Relaxed crystal structures

GaI3 (P21/c), relaxed in r2SCAN+D4:
{"group": "P2_1/c", "cell": {"a": 9.648, "b": 6.106, "c": 11.893, "beta": 107.75}, "sites": [["Ga", "4e", 0.1966, 0.0023, 0.0486], ["I", "4e", -0.001, 0.228, 0.1183], ["I", "4e", 0.3289, 0.2526, 0.9509], ["I", "4e", 0.3319, 0.754, 0.2117]]}

GaBr3 (P21/c), relaxed in r2SCAN+D4:
{"group": "P2_1/c", "cell": {"a": 8.876, "b": 5.621, "c": 11, "beta": 107.81}, "sites": [["Ga", "4e", 0.2004, 0.0022, 0.0495], ["Br", "4e", -0.0011, 0.2239, 0.1155], ["Br", "4e", 0.3282, 0.2519, 0.9523], ["Br", "4e", 0.3303, 0.755, 0.2102]]}

GaSe6Br3 (C2/m), relaxed in r2SCAN+D4:
{"group": "C2/m", "cell": {"a": 13.85, "b": 14.069, "c": 7.513, "beta": 111.71}, "sites": [["Se", "4i", 0.1547, 0, 0.016], ["Se", "8j", 0.0037, 0.1921, 0.7536], ["Se", "8j", 0.173, 0.1373, 0.8457], ["Se", "4g", 0, 0.2923, 0], ["Ga", "4i", 0.3199, 0, 0.3084], ["Br", "4i", 0.459, 0, 0.2103], ["Br", "8j", 0.2948, 0.1403, 0.4448]]}

GaSe3S3Br3 (C2/m), relaxed in r2SCAN+D4:
{"group": "C2/m", "cell": {"a": 14.431, "b": 13.981, "c": 6.967, "beta": 112.44}, "sites": [["Se", "4i", 0.1474, 0, 0.0266], ["S", "8j", -0.0009, 0.1891, 0.7615], ["Se", "8j", 0.1517, 0.138, 0.8296], ["S", "4g", 0, 0.2759, 0], ["Ga", "4i", 0.3199, 0, 0.3172], ["Br", "4i", 0.4377, 0, 0.1715], ["Br", "8j", 0.304, 0.1405, 0.4747]]}

GaSe3S3Br3 (P-1), relaxed in r2SCAN+D4:
{"group": "P-1", "cell": {"a": 6.652, "b": 9.355, "c": 10.64, "alpha": 105.93, "beta": 88.79, "gamma": 106.41}, "sites": [["Se", "2i", 0.9998, 0.1113, 0.1783], ["Se", "2i", 0.7642, 0.2623, 0.1778], ["Se", "2i", 0.8238, 0.9042, 0.2682], ["S", "2i", 0.6592, 0.1771, 0.9702], ["S", "2i", 0.8523, 0.7072, 0.1076], ["S", "2i", 0.8565, 0.3207, 0.8737], ["Ga", "2i", 0.2272, 0.2757, 0.3855], ["Br", "2i", -0.0126, 0.3166, 0.539], ["Br", "2i", 0.4225, 0.4782, 0.3078], ["Br", "2i", 0.4025, 0.1061, 0.4143]]}

GaSe3S3Cl3 (P-1), relaxed in r2SCAN+D4:
{"group": "P-1", "cell": {"a": 6.382, "b": 9.164, "c": 10.429, "alpha": 105.82, "beta": 89.6, "gamma": 105.44}, "sites": [["Se", "2i", 1.0128, 0.1174, 0.1827], ["Se", "2i", 0.766, 0.2717, 0.1808], ["Se", "2i", 0.833, 0.9115, 0.278], ["S", "2i", 0.646, 0.1817, 0.9704], ["S", "2i", 0.8546, 0.7072, 0.1157], ["S", "2i", 0.842, 0.324, 0.8675], ["Ga", "2i", 0.2427, 0.2866, 0.3966], ["Cl", "2i", 0.0019, 0.3235, 0.5372], ["Cl", "2i", 0.4219, 0.4812, 0.3243], ["Cl", "2i", 0.4187, 0.1271, 0.4266]]}

GaSe3S3Cl3 (C2/m), relaxed in r2SCAN+D4:
{"group": "C2/m", "cell": {"a": 13.644, "b": 13.529, "c": 6.938, "beta": 111.26}, "sites": [["Se", "4i", 0.1514, 0, 0.0224], ["S", "8j", -0.0002, 0.1964, 0.7611], ["Se", "8j", 0.1597, 0.1423, 0.8273], ["S", "4g", 0, 0.2862, 0], ["Ga", "4i", 0.3259, 0, 0.3232], ["Cl", "4i", 0.4516, 0, 0.2066], ["Cl", "8j", 0.303, 0.1367, 0.4612]]}

GaSe3S3Cl3 (P-1), relaxed in r2SCAN+D4:
{"group": "P-1", "cell": {"a": 8.11, "b": 9.618, "c": 11.048, "alpha": 66.1, "beta": 130.63, "gamma": 112.72}, "sites": [["Se", "2i", 1.0405, 0.0821, 0.1524], ["Se", "2i", 0.8756, 0.3052, 0.9544], ["Se", "2i", 0.7661, 0.9165, 0.1938], ["S", "2i", 0.8995, 0.3148, 0.7654], ["S", "2i", 0.6143, 0.7643, 0.0309], ["S", "2i", 0.2104, 0.4167, 0.8279], ["Ga", "2i", 0.2564, 0.2111, 0.3877], ["Cl", "2i", -0.0059, 0.261, 0.3597], ["Cl", "2i", 0.4594, 0.4083, 0.3317], ["Cl", "2i", 0.4308, 0.0445, 0.6108]]}

GaSe2S4Cl3 (P-1), relaxed in r2SCAN+D4:
{"group": "P-1", "cell": {"a": 6.4, "b": 8.999, "c": 10.43, "alpha": 105.72, "beta": 89.56, "gamma": 105.76}, "sites": [["Se", "2i", 0.013, 0.116, 0.1838], ["Se", "2i", 0.7645, 0.2694, 0.1813], ["S", "2i", 0.8413, 0.9102, 0.2657], ["S", "2i", 0.6472, 0.1777, 0.97], ["S", "2i", 0.8538, 0.7142, 0.1166], ["S", "2i", 0.8444, 0.3216, 0.867], ["Ga", "2i", 0.2425, 0.2853, 0.4018], ["Cl", "2i", 0.0004, 0.3214, 0.5402], ["Cl", "2i", 0.4209, 0.4828, 0.3269], ["Cl", "2i", 0.412, 0.1173, 0.4228]]}

GaSe4Cl3 (P1), relaxed in r2SCAN+D4:
{"group": "P1", "cell": {"a": 6.577, "b": 8.231, "c": 9.191, "alpha": 90.99, "beta": 88.36, "gamma": 83.47}, "sites": [["Se", "1a", 0.282, 0.128, 0.121], ["Se", "1a", 0.8048, 0.9051, 0.8121], ["Se", "1a", -0.0433, 0.3184, 0.8409], ["Se", "1a", 0.0694, 0.7362, 0.1242], ["Se", "1a", -0.01, 0.3267, 1.0906], ["Se", "1a", 0.1645, -0.0648, 0.2817], ["Se", "1a", 0.6692, 0.1846, 0.8031], ["Se", "1a", 0.7369, 0.8149, 0.0519], ["Ga", "1a", 0.4243, 0.3105, 0.3131], ["Ga", "1a", 0.5251, 0.7837, 0.6694], ["Cl", "1a", 0.1672, 0.3936, 0.4546], ["Cl", "1a", 0.2914, 0.9873, 0.6473], ["Cl", "1a", 0.5086, 0.4955, 0.1652], ["Cl", "1a", 0.6774, 0.1595, 0.3969], ["Cl", "1a", 0.7047, 0.7016, 0.4782], ["Cl", "1a", 0.4184, 0.5896, 0.7949]]}

GaTe2S4Cl3 (P-1), relaxed in r2SCAN+D4:
{"group": "P-1", "cell": {"a": 6.556, "b": 9.481, "c": 10.39, "alpha": 106.53, "beta": 91.68, "gamma": 105.15}, "sites": [["S", "2i", 0.0114, 0.1115, 0.1856], ["Te", "2i", 0.7711, 0.2766, 0.1904], ["Te", "2i", 0.8396, 0.9177, 0.2958], ["S", "2i", 0.6516, 0.1862, 0.9558], ["S", "2i", 0.8598, 0.7001, 0.1173], ["S", "2i", 0.8431, 0.3288, 0.8611], ["Ga", "2i", 0.2443, 0.2762, 0.3782], ["Cl", "2i", 1.0216, 0.3282, 0.5226], ["Cl", "2i", 0.4207, 0.4647, 0.3103], ["Cl", "2i", 0.433, 0.1463, 0.4407]]}

GaCl3 (C2/m), relaxed in rev-vdW-DF2:
{"group": "C2/m", "cell": {"a": 11.938, "b": 6.859, "c": 6.974, "beta": 125.46}, "sites": [["Ga", "4i", 0.1603, 0, 0.2352], ["Cl", "4g", 0, 0.2401, 0], ["Cl", "4i", 0.1906, 0, 0.57], ["Cl", "4i", 0.3263, 0, 0.2019]]}

GaSe6Cl3 (Cm), relaxed in rev-vdW-DF2:
{"group": "Cm", "cell": {"a": 9.524, "b": 13.457, "c": 7.006, "beta": 130.41}, "sites": [["Se", "2a", 0.133, 0, 0.82], ["Se", "4b", 0.1911, 0.1392, 0.079], ["Se", "4b", 0.9, 0.1399, 0.9744], ["Se", "2a", 0.9257, 0, 0.2026], ["Ga", "2a", 0.4509, 0, 0.947], ["Cl", "2a", 0.6298, 0, 0.3542], ["Cl", "4b", 0.4442, 0.1361, 0.7714]]}

GaTe2Se4Cl3 (Cm), relaxed in rev-vdW-DF2:
{"group": "Cm", "cell": {"a": 9.831, "b": 14.026, "c": 7.286, "beta": 133}, "sites": [["Se", "2a", 0.137, 0, 0.815], ["Te", "4b", 0.2053, 0.147, 0.087], ["Se", "4b", 0.8969, 0.1345, 0.9743], ["Se", "2a", 0.9411, 0, 0.2095], ["Ga", "2a", 0.4519, 0, 0.9536], ["Cl", "2a", 0.6456, 0, 0.3623], ["Cl", "4b", 0.4479, 0.1321, 0.791]]}

GaTeSe5Cl3 (Cm), relaxed in rev-vdW-DF2:
{"group": "Cm", "cell": {"a": 9.782, "b": 13.588, "c": 7.078, "beta": 129.57}, "sites": [["Te", "2a", 0.122, 0, 0.785], ["Se", "4b", 0.1818, 0.1439, 0.0656], ["Se", "4b", 0.8954, 0.1406, 0.9544], ["Se", "2a", 0.9141, 0, 0.1692], ["Ga", "2a", 0.4527, 0, 0.9262], ["Cl", "2a", 0.6227, 0, 0.3258], ["Cl", "4b", 0.4538, 0.1346, 0.7574]]}

GaSe5SCl3 (Cm), relaxed in rev-vdW-DF2:
{"group": "Cm", "cell": {"a": 9.371, "b": 13.333, "c": 6.996, "beta": 130.86}, "sites": [["S", "2a", 0.14, 0, 0.842], ["Se", "4b", 0.1941, 0.136, 0.0782], ["Se", "4b", 0.8975, 0.1395, 0.9727], ["Se", "2a", 0.928, 0, 0.208], ["Ga", "2a", 0.4437, 0, 0.9464], ["Cl", "2a", 0.6322, 0, 0.357], ["Cl", "4b", 0.432, 0.1371, 0.7665]]}

GaBr3 (I222), relaxed in r2SCAN+D4:
{"group": "I222", "cell": {"a": 10.994, "b": 16.165, "c": 5.902}, "sites": [["Ga", "4e", 0.2633, 0, 0], ["Ga", "4g", 0, 0.1789, 0], ["Br", "8k", 0.1232, 0.0845, 0.7663], ["Br", "8k", 0.3614, 0.0813, 0.2516], ["Br", "8k", 0.1178, 0.2486, 0.2499]]}
